Relaxed structures: Im-3m Li(110) on P42/mnm V8N(210)

13 cells of Li(110) on 2 of V8N(210), with [1-13] along [001]; the film is strained by +3.3% and +0.0% in the plane and −1.0% along its normal. The learned potential PET-MAD placed the film on the substrate, for up to three pairs of terminations. DFT then relaxed up to 6 Å on each side of the interface, with the rest of the substrate held and the rest of the film rigid, and the same atoms of each slab alone.

The interface (Li65N12V96), relaxed in r2SCAN+rVV10:
173
Lattice="5.9077 0 0 0 19.3925 0 0 0 35.84" pbc="T T F"
V 1.48 7.106 7.113
V 4.434 7.106 7.113
N 0 15.407 7.154
N 2.954 15.407 7.154
V 1.48 16.76 7.185
V 4.433 16.76 7.185
V 1.475 4.471 7.795
V 4.428 4.471 7.795
V 1.478 14.269 7.851
V 4.432 14.269 7.851
V 2.953 18.793 7.892
V 5.907 18.793 7.892
V 2.95 9.022 8.043
V 5.904 9.022 8.043
V 1.469 11.624 8.485
V 4.423 11.624 8.485
V 1.475 1.298 8.701
V 4.429 1.298 8.701
V 0 6.206 8.81
V 2.954 6.206 8.81
N 1.472 9.837 9.124
N 4.426 9.837 9.124
V 0.003 16.063 9.097
V 2.957 16.063 9.097
V 2.95 3.268 9.308
V 5.904 3.268 9.308
V 2.951 13.128 9.732
V 5.905 13.128 9.732
V 1.476 7.967 9.848
V 4.43 7.967 9.848
V 1.477 17.995 9.767
V 4.431 17.995 9.767
V 2.949 10.182 10.493
V 5.903 10.182 10.493
V 0.001 0.543 10.582
V 2.954 0.543 10.582
V 1.475 5.175 10.709
V 4.429 5.175 10.709
V 1.477 14.994 10.763
V 4.431 14.994 10.763
N 2.951 3.866 11.139
N 5.905 3.866 11.139
V 1.475 12.127 11.538
V 4.429 12.127 11.538
V 1.474 2.555 11.555
V 4.428 2.555 11.555
V 2.953 7.23 11.703
V 5.907 7.23 11.703
V 0 17.014 11.775
V 2.953 17.014 11.775
V 1.477 9.139 12.535
V 4.431 9.139 12.535
V 1.477 19.28 12.466
V 4.431 19.28 12.466
V 0 13.973 12.565
V 2.954 13.973 12.565
V 2.946 4.48 12.964
V 5.901 4.483 12.964
N 1.481 17.462 13.069
N 4.434 17.462 13.068
V 2.95 11.042 13.196
V 5.907 11.041 13.198
V 2.95 1.544 13.596
V 5.904 1.54 13.598
V 1.461 6.375 13.609
V 4.416 6.375 13.607
V 1.481 15.636 13.654
V 4.433 15.636 13.655
V 0.008 17.88 14.381
V 2.962 17.889 14.383
V 2.928 8.261 14.473
V 5.883 8.258 14.475
V 1.466 3.384 14.599
V 4.417 3.382 14.598
V 1.473 12.95 14.577
V 4.428 12.95 14.577
N 2.941 11.661 15.033
N 5.895 11.66 15.035
V 1.462 10.276 15.321
V 4.418 10.277 15.306
V 1.493 0.482 15.423
V 4.453 0.482 15.421
V 0.006 14.958 15.504
V 2.963 14.962 15.51
V 2.92 5.378 15.638
V 5.879 5.374 15.635
V 2.939 2.309 16.417
V 5.895 2.347 16.4
V 1.443 7.641 16.423
V 4.372 7.637 16.414
V 1.518 16.864 16.363
V 4.458 16.863 16.369
V 2.956 12.18 16.875
V 5.902 12.173 16.875
N 1.435 5.776 17.002
N 4.386 5.776 16.993
V 0.056 18.699 16.968
V 3.01 18.779 16.957
V 5.76 9.415 17.236
V 2.851 9.496 17.214
V 1.481 14.105 17.383
V 4.447 14.111 17.396
V 1.432 3.91 17.531
V 4.39 3.91 17.508
V 0.07 15.876 18.126
V 5.851 6.058 18.2
V 3.004 15.81 18.176
V 2.905 5.957 18.255
Li 4.531 1.302 18.697
Li 1.474 1.277 18.756
Li 1.381 11.024 19.163
Li 4.399 11.076 19.211
Li 4.152 8.266 19.3
Li 1.294 8.192 19.355
Li 1.645 17.956 19.369
Li 4.543 17.957 19.367
Li 2.888 13.309 19.58
Li 5.879 13.401 19.607
Li 2.922 3.466 19.785
Li 5.803 3.633 19.787
Li 4.596 15.491 20.896
Li 4.687 6.197 21.006
Li 1.425 15.451 21.012
Li 1.529 5.374 21.087
Li 3.73 0.846 21.457
Li 5.536 9.166 21.628
Li 2.775 10.585 21.634
Li 0.316 18.49 21.719
Li 1.012 1.998 21.767
Li 2.399 7.798 21.797
Li 0.04 12.096 21.933
Li 3.147 17.517 21.91
Li 4.208 3.641 22.109
Li 3.154 13.38 22.151
Li 5.487 1.199 24.167
Li 2.76 2.691 24.167
Li 0.034 4.183 24.167
Li 3.215 5.675 24.167
Li 0.488 7.166 24.167
Li 3.669 8.658 24.167
Li 0.943 10.15 24.167
Li 4.124 11.641 24.167
Li 1.397 13.133 24.167
Li 4.578 14.625 24.167
Li 1.852 16.117 24.167
Li 5.033 17.608 24.167
Li 2.306 19.1 24.167
Li 3.902 0.444 26.567
Li 1.175 1.936 26.567
Li 4.356 3.428 26.567
Li 1.629 4.919 26.567
Li 4.811 6.411 26.567
Li 2.084 7.903 26.567
Li 5.265 9.394 26.567
Li 2.538 10.886 26.567
Li 5.719 12.378 26.567
Li 2.993 13.87 26.567
Li 0.266 15.361 26.567
Li 3.447 16.853 26.567
Li 0.721 18.345 26.567
Li 5.488 1.197 28.914
Li 2.761 2.689 28.914
Li 0.034 4.181 28.914
Li 3.215 5.673 28.914
Li 0.489 7.164 28.914
Li 3.67 8.656 28.914
Li 0.943 10.148 28.914
Li 4.124 11.64 28.914
Li 1.398 13.131 28.914
Li 4.579 14.623 28.914
Li 1.852 16.115 28.914
Li 5.033 17.607 28.914
Li 2.307 19.098 28.914

The strained slab of Im-3m Li(110) alone (Li65), relaxed in r2SCAN+rVV10:
65
Lattice="5.9077 0 0 0 19.3925 0 0 0 23.04" pbc="T T F"
Li 5.501 1.164 6.776
Li 2.775 2.656 6.776
Li 0.048 4.147 6.776
Li 3.229 5.639 6.776
Li 0.502 7.131 6.776
Li 3.684 8.623 6.776
Li 0.957 10.114 6.776
Li 4.138 11.606 6.776
Li 1.411 13.098 6.776
Li 4.592 14.59 6.776
Li 1.866 16.081 6.776
Li 5.047 17.573 6.776
Li 2.32 19.065 6.776
Li 3.914 0.413 9.122
Li 1.188 1.905 9.122
Li 4.369 3.397 9.122
Li 1.642 4.889 9.122
Li 4.823 6.38 9.122
Li 2.096 7.872 9.122
Li 5.277 9.364 9.122
Li 2.551 10.855 9.122
Li 5.732 12.347 9.122
Li 3.005 13.839 9.122
Li 0.279 15.331 9.122
Li 3.46 16.822 9.122
Li 0.733 18.314 9.122
Li 5.501 1.164 11.517
Li 2.775 2.656 11.517
Li 0.048 4.148 11.517
Li 3.229 5.64 11.517
Li 0.502 7.131 11.517
Li 3.684 8.623 11.517
Li 0.957 10.115 11.517
Li 4.138 11.606 11.517
Li 1.411 13.098 11.517
Li 4.592 14.59 11.517
Li 1.866 16.082 11.517
Li 5.047 17.573 11.517
Li 2.32 19.065 11.517
Li 3.916 0.409 13.917
Li 1.189 1.901 13.917
Li 4.37 3.393 13.917
Li 1.644 4.884 13.917
Li 4.825 6.376 13.917
Li 2.098 7.868 13.917
Li 5.279 9.36 13.917
Li 2.553 10.851 13.917
Li 5.734 12.343 13.917
Li 3.007 13.835 13.917
Li 0.28 15.326 13.917
Li 3.461 16.818 13.917
Li 0.735 18.31 13.917
Li 5.502 1.163 16.264
Li 2.775 2.654 16.264
Li 0.049 4.146 16.264
Li 3.23 5.638 16.264
Li 0.503 7.129 16.264
Li 3.684 8.621 16.264
Li 0.957 10.113 16.264
Li 4.138 11.605 16.264
Li 1.412 13.096 16.264
Li 4.593 14.588 16.264
Li 1.866 16.08 16.264
Li 5.047 17.572 16.264
Li 2.321 19.063 16.264

The interface (Li65N12V96), relaxed in r2SCAN+rVV10:
173
Lattice="5.9077 0 0 0 19.3925 0 0 0 35.84" pbc="T T F"
V 2.95 9.045 7.068
V 5.904 9.045 7.068
V 0.004 18.808 7.077
V 2.958 18.808 7.077
V 1.47 11.616 7.525
V 4.423 11.616 7.525
V 1.475 1.363 7.757
V 4.429 1.363 7.757
V 0.005 6.43 7.806
V 2.959 6.43 7.806
V 0.007 16.022 7.983
V 2.96 16.022 7.983
N 1.472 9.784 8.088
N 4.426 9.784 8.088
V 2.945 3.304 8.219
V 5.899 3.304 8.219
V 2.95 13.17 8.635
V 5.904 13.17 8.635
V 1.48 17.966 8.784
V 4.434 17.966 8.784
V 1.479 7.961 8.895
V 4.432 7.961 8.895
V 2.949 10.218 9.447
V 5.903 10.218 9.447
V 0 0.569 9.598
V 2.954 0.569 9.598
V 1.47 5.236 9.651
V 4.424 5.236 9.651
V 1.478 15.068 9.665
V 4.431 15.068 9.665
N 2.948 3.868 10.027
N 5.902 3.868 10.027
V 1.471 2.571 10.521
V 4.425 2.571 10.521
V 1.476 12.168 10.46
V 4.43 12.168 10.46
V 2.953 7.204 10.697
V 5.906 7.204 10.697
V 2.953 17.003 10.711
V 5.907 17.003 10.711
V 1.478 9.189 11.509
V 4.431 9.189 11.509
V 2.953 13.985 11.491
V 5.907 13.985 11.491
V 1.477 19.271 11.454
V 4.431 19.271 11.454
V 2.95 4.472 11.874
V 5.904 4.472 11.874
N 1.477 17.445 12.043
N 4.431 17.445 12.043
V 0 11.057 12.133
V 2.954 11.057 12.133
V 0 1.541 12.533
V 2.954 1.541 12.533
V 1.477 6.375 12.562
V 4.431 6.375 12.562
V 1.477 15.627 12.632
V 4.431 15.627 12.632
V 0.004 17.891 13.331
V 2.958 17.891 13.331
V 2.949 8.305 13.391
V 5.902 8.306 13.392
V 1.47 12.971 13.519
V 4.425 12.972 13.52
V 1.481 3.375 13.555
V 4.435 3.375 13.555
N 2.944 11.674 13.975
N 5.898 11.675 13.977
V 1.504 0.509 14.358
V 4.457 0.507 14.359
V 1.462 10.353 14.387
V 4.417 10.355 14.387
V 0.007 14.988 14.523
V 2.96 14.988 14.523
V 2.953 5.341 14.563
V 5.906 5.342 14.563
V 1.467 7.559 15.25
V 0.027 2.367 15.345
V 2.981 2.371 15.348
V 4.425 7.561 15.253
V 1.511 16.904 15.313
V 4.466 16.904 15.317
V 2.933 12.26 15.81
V 5.889 12.256 15.815
N 1.471 5.699 15.926
N 4.432 5.701 15.928
V 0.058 18.802 16.004
V 3.012 18.805 15.998
V 2.925 9.23 16.288
V 5.881 9.226 16.297
V 1.486 14.248 16.465
V 4.44 14.249 16.458
V 1.475 3.918 16.601
V 4.447 3.915 16.594
V 2.952 6.386 17.079
V 5.907 6.39 17.093
V 1.429 10.837 17.242
V 4.378 10.851 17.23
V 0.073 16.075 17.2
V 3.016 16.082 17.2
V 4.509 1.249 17.254
V 1.553 1.262 17.261
N 0.081 0.103 17.919
N 3.036 0.098 17.913
V 1.561 18.141 18.027
V 1.483 8.254 18.15
V 4.369 8.279 18.143
V 4.525 18.132 18.051
Li 2.987 12.98 18.643
Li 0.032 12.939 18.673
Li 3.037 3.38 18.915
Li 0.024 3.333 18.973
Li 1.484 5.697 19.375
Li 4.588 15.24 19.361
Li 1.642 15.253 19.401
Li 4.42 5.859 19.453
Li 5.693 10.299 19.626
Li 3.074 0.731 19.715
Li 2.739 10.384 19.674
Li 0.104 0.631 19.76
Li 3.014 17.345 20.425
Li 0.209 17.185 20.685
Li 0.447 7.799 21.119
Li 1.845 3.039 21.534
Li 3.532 8.554 21.488
Li 3.978 12.139 21.583
Li 4.677 2.376 21.696
Li 1.035 13.611 21.669
Li 5.611 5.056 21.919
Li 2.786 5.769 21.93
Li 1.654 0.199 22.032
Li 0.898 10.628 21.979
Li 4.06 15.083 22.012
Li 4.494 18.912 22.049
Li 3.434 1.113 24.234
Li 0.707 2.605 24.234
Li 3.888 4.096 24.234
Li 1.162 5.588 24.234
Li 4.343 7.08 24.234
Li 1.616 8.572 24.234
Li 4.797 10.063 24.234
Li 2.071 11.555 24.234
Li 5.252 13.047 24.234
Li 2.525 14.538 24.234
Li 5.706 16.03 24.234
Li 2.979 17.522 24.234
Li 0.253 19.014 24.234
Li 1.848 0.358 26.634
Li 5.029 1.849 26.634
Li 2.303 3.341 26.634
Li 5.484 4.833 26.634
Li 2.757 6.325 26.634
Li 0.03 7.816 26.634
Li 3.212 9.308 26.634
Li 0.485 10.8 26.634
Li 3.666 12.291 26.634
Li 0.939 13.783 26.634
Li 4.12 15.275 26.634
Li 1.394 16.767 26.634
Li 4.575 18.258 26.634
Li 3.434 1.111 28.981
Li 0.708 2.603 28.981
Li 3.889 4.095 28.981
Li 1.162 5.586 28.981
Li 4.343 7.078 28.981
Li 1.617 8.57 28.981
Li 4.798 10.061 28.981
Li 2.071 11.553 28.981
Li 5.252 13.045 28.981
Li 2.525 14.537 28.981
Li 5.707 16.028 28.981
Li 2.98 17.52 28.981
Li 0.253 19.012 28.981

The interface (Li65N12V96), relaxed in r2SCAN+rVV10:
173
Lattice="5.9077 0 0 0 19.3925 0 0 0 34.56" pbc="T T F"
V 1.465 11.549 6.532
V 4.419 11.549 6.532
V 1.479 1.353 6.747
V 4.433 1.353 6.747
V 2.953 6.087 6.765
V 5.906 6.087 6.765
V 2.953 15.978 6.898
V 5.907 15.978 6.898
N 1.474 9.778 6.965
N 4.428 9.778 6.965
V 2.951 3.306 7.146
V 5.905 3.306 7.146
V 1.476 7.975 7.535
V 4.43 7.975 7.535
V 2.949 13.212 7.57
V 5.902 13.212 7.57
V 1.479 17.933 7.566
V 4.433 17.933 7.566
V 2.95 10.212 8.251
V 5.904 10.212 8.251
V 0.001 0.556 8.442
V 2.955 0.556 8.442
V 1.475 5.25 8.574
V 4.429 5.25 8.574
V 1.475 15.091 8.568
V 4.429 15.091 8.568
N 2.951 3.84 8.956
N 5.905 3.84 8.956
V 1.476 12.162 9.342
V 4.429 12.162 9.342
V 1.475 2.55 9.392
V 4.429 2.55 9.392
V -0.001 7.259 9.452
V 2.953 7.259 9.452
V 2.952 17.04 9.527
V 5.906 17.04 9.527
V 1.478 9.162 10.295
V 4.431 9.162 10.295
V 1.477 19.249 10.28
V 4.431 19.249 10.28
V 2.953 13.983 10.383
V 5.907 13.983 10.383
V 0 4.491 10.77
V 2.953 4.491 10.77
N 1.477 17.439 10.899
N 4.431 17.439 10.899
V 0 11.025 10.989
V 2.954 11.025 10.989
V 0.001 1.524 11.39
V 2.954 1.524 11.39
V 1.478 6.385 11.421
V 4.432 6.385 11.421
V 1.478 15.624 11.481
V 4.431 15.624 11.481
V 0.01 8.29 12.22
V 2.964 8.29 12.22
V 2.951 17.866 12.195
V 5.905 17.866 12.195
V 1.479 3.366 12.433
V 4.433 3.366 12.434
V 1.478 12.942 12.37
V 4.433 12.944 12.367
N 0.002 11.632 12.799
N 2.956 11.632 12.797
V 1.461 0.493 13.199
V 4.415 0.493 13.199
V 1.479 10.31 13.2
V 4.432 10.309 13.196
V 2.95 14.976 13.393
V 5.902 14.976 13.399
V 0.02 5.375 13.477
V 2.974 5.376 13.476
V 1.505 7.653 14.115
V 4.458 7.651 14.114
V 2.944 2.349 14.242
V 5.898 2.35 14.243
V 1.456 16.89 14.211
V 4.41 16.891 14.21
V 0.002 12.248 14.607
V 2.962 12.252 14.601
N 1.503 5.827 14.799
N 4.457 5.825 14.799
V 2.916 18.775 14.863
V 5.871 18.776 14.859
V 0.033 9.39 15.207
V 2.992 9.388 15.212
V 1.472 14.108 15.332
V 4.431 14.119 15.338
V 1.486 4.009 15.462
V 4.436 4.008 15.461
V 0.029 6.526 15.979
V 2.986 6.529 15.978
V 1.439 1.24 16.118
V 4.396 1.241 16.115
V 2.914 16.044 16.137
V 5.875 16.053 16.136
V 1.493 11.298 16.36
V 4.445 11.326 16.353
V 1.575 8.447 16.841
V 4.543 8.434 16.842
N 2.901 19.385 16.798
N 5.858 19.377 16.797
V 1.414 18.065 16.893
V 4.363 18.071 16.893
V 0.01 3.073 17.126
V 2.963 3.057 17.127
V 0.029 13.116 17.14
V 2.934 13.167 17.094
Li 1.555 5.307 18.058
Li 4.488 5.252 18.112
Li 4.392 15.282 18.34
Li 1.43 15.211 18.445
Li 3.091 10.351 18.539
Li 2.849 0.664 18.614
Li 5.803 0.673 18.608
Li 0.073 10.334 18.597
Li 0.318 7.412 19.008
Li 3.244 7.45 19.002
Li 2.769 17.35 19.242
Li 5.715 17.346 19.157
Li 4.391 12.754 19.508
Li 1.668 12.483 19.759
Li 1.425 3.263 20.032
Li 4.295 2.532 20.324
Li 5.021 5.247 20.953
Li 2.16 9.368 21.026
Li 1.176 0.497 21.124
Li 0.21 14.382 21.06
Li 3.329 15.198 21.1
Li 2.11 6.054 21.158
Li 5.015 8.258 21.231
Li 4.043 18.797 21.171
Li 5.425 11.068 21.334
Li 0.828 17.067 21.469
Li 2.723 1.299 23.525
Li 5.904 2.79 23.525
Li 3.178 4.282 23.525
Li 0.451 5.774 23.525
Li 3.632 7.265 23.525
Li 0.905 8.757 23.525
Li 4.086 10.249 23.525
Li 1.36 11.741 23.525
Li 4.541 13.232 23.525
Li 1.814 14.724 23.525
Li 4.995 16.216 23.525
Li 2.269 17.708 23.525
Li 5.45 19.199 23.525
Li 1.138 0.543 25.925
Li 4.319 2.035 25.925
Li 1.592 3.527 25.925
Li 4.773 5.019 25.925
Li 2.046 6.51 25.925
Li 5.228 8.002 25.925
Li 2.501 9.494 25.925
Li 5.682 10.985 25.925
Li 2.955 12.477 25.925
Li 0.229 13.969 25.925
Li 3.41 15.461 25.925
Li 0.683 16.952 25.925
Li 3.864 18.444 25.925
Li 2.724 1.297 28.272
Li 5.905 2.788 28.272
Li 3.178 4.28 28.272
Li 0.451 5.772 28.272
Li 3.632 7.264 28.272
Li 0.906 8.755 28.272
Li 4.087 10.247 28.272
Li 1.36 11.739 28.272
Li 4.541 13.231 28.272
Li 1.815 14.722 28.272
Li 4.996 16.214 28.272
Li 2.269 17.706 28.272
Li 5.45 19.198 28.272
